Relaxed crystal structures

Al4Si (I4/m), relaxed in r2SCAN:
{"group": "I4/m", "cell": {"a": 6.289, "c": 3.884}, "sites": [["Al", "8h", 0.2013, 0.4003, 0], ["Si", "2a", 0, 0, 0]]}

Zn4Si (I4/m), relaxed in r2SCAN:
{"group": "I4/m", "cell": {"a": 6.153, "c": 3.851}, "sites": [["Zn", "8h", 0.1993, 0.4012, 0], ["Si", "2a", 0, 0, 0]]}

Ga4Si (I4/m), relaxed in r2SCAN:
{"group": "I4/m", "cell": {"a": 6.018, "c": 4.838}, "sites": [["Ga", "8h", 0.1999, 0.3878, 0], ["Si", "2a", 0, 0, 0]]}

Ga4Si (I4/m), relaxed in PBEsol:
{"group": "I4/m", "cell": {"a": 6.117, "c": 4.585}, "sites": [["Ga", "8h", 0.2002, 0.3908, 0], ["Si", "2a", 0, 0, 0]]}

Be4Si (I4/m), relaxed in r2SCAN:
{"group": "I4/m", "cell": {"a": 5.336, "c": 3.352}, "sites": [["Be", "8h", 0.1954, 0.4023, 0], ["Si", "2a", 0, 0, 0]]}

Zn4Si (R-3m), relaxed in r2SCAN:
{"group": "R-3m", "cell": {"a": 2.616, "c": 36.906}, "sites": [["Zn", "6c", 0, 0, 0.2004], ["Zn", "6c", 0, 0, 0.3995], ["Si", "3a", 0, 0, 0]]}

SiP4 (R-3m), relaxed in r2SCAN:
{"group": "R-3m", "cell": {"a": 3.469, "c": 21.512}, "sites": [["P", "6c", 0, 0, 0.1959], ["P", "6c", 0, 0, 0.3962], ["Si", "3a", 0, 0, 0]]}

Zn4Si (P-3m1), no spin, relaxed in r2SCAN:
{"group": "P-3m1", "cell": {"a": 2.636, "c": 23.979}, "sites": [["Si", "2c", 0, 0, 0.0521], ["Zn", "2d", "1/3", "2/3", 0.153], ["Zn", "2d", "1/3", "2/3", 0.7482], ["Zn", "2d", "1/3", "2/3", 0.3506], ["Zn", "2d", "1/3", "2/3", 0.5497]]}

Zn4Si (R-3m), no spin, relaxed in r2SCAN:
{"group": "R-3m", "cell": {"a": 2.612, "c": 73.907}, "sites": [["Si", "6c", 0, 0, 0.0171], ["Zn", "6c", 0, 0, 0.2822], ["Zn", "6c", 0, 0, 0.0846], ["Zn", "6c", 0, 0, 0.2158], ["Zn", "6c", 0, 0, 0.1502]]}

Zn4Si (P-3m1), relaxed in r2SCAN:
{"group": "P-3m1", "cell": {"a": 2.614, "c": 36.928}, "sites": [["Si", "1a", 0, 0, 0], ["Si", "2c", 0, 0, 0.0674], ["Zn", "2d", "1/3", "2/3", 0.1346], ["Zn", "2d", "1/3", "2/3", 0.8], ["Zn", "2d", "1/3", "2/3", 0.2661], ["Zn", "2d", "1/3", "2/3", 0.6672], ["Zn", "2d", "1/3", "2/3", 0.3997], ["Zn", "2d", "1/3", "2/3", 0.5333]]}
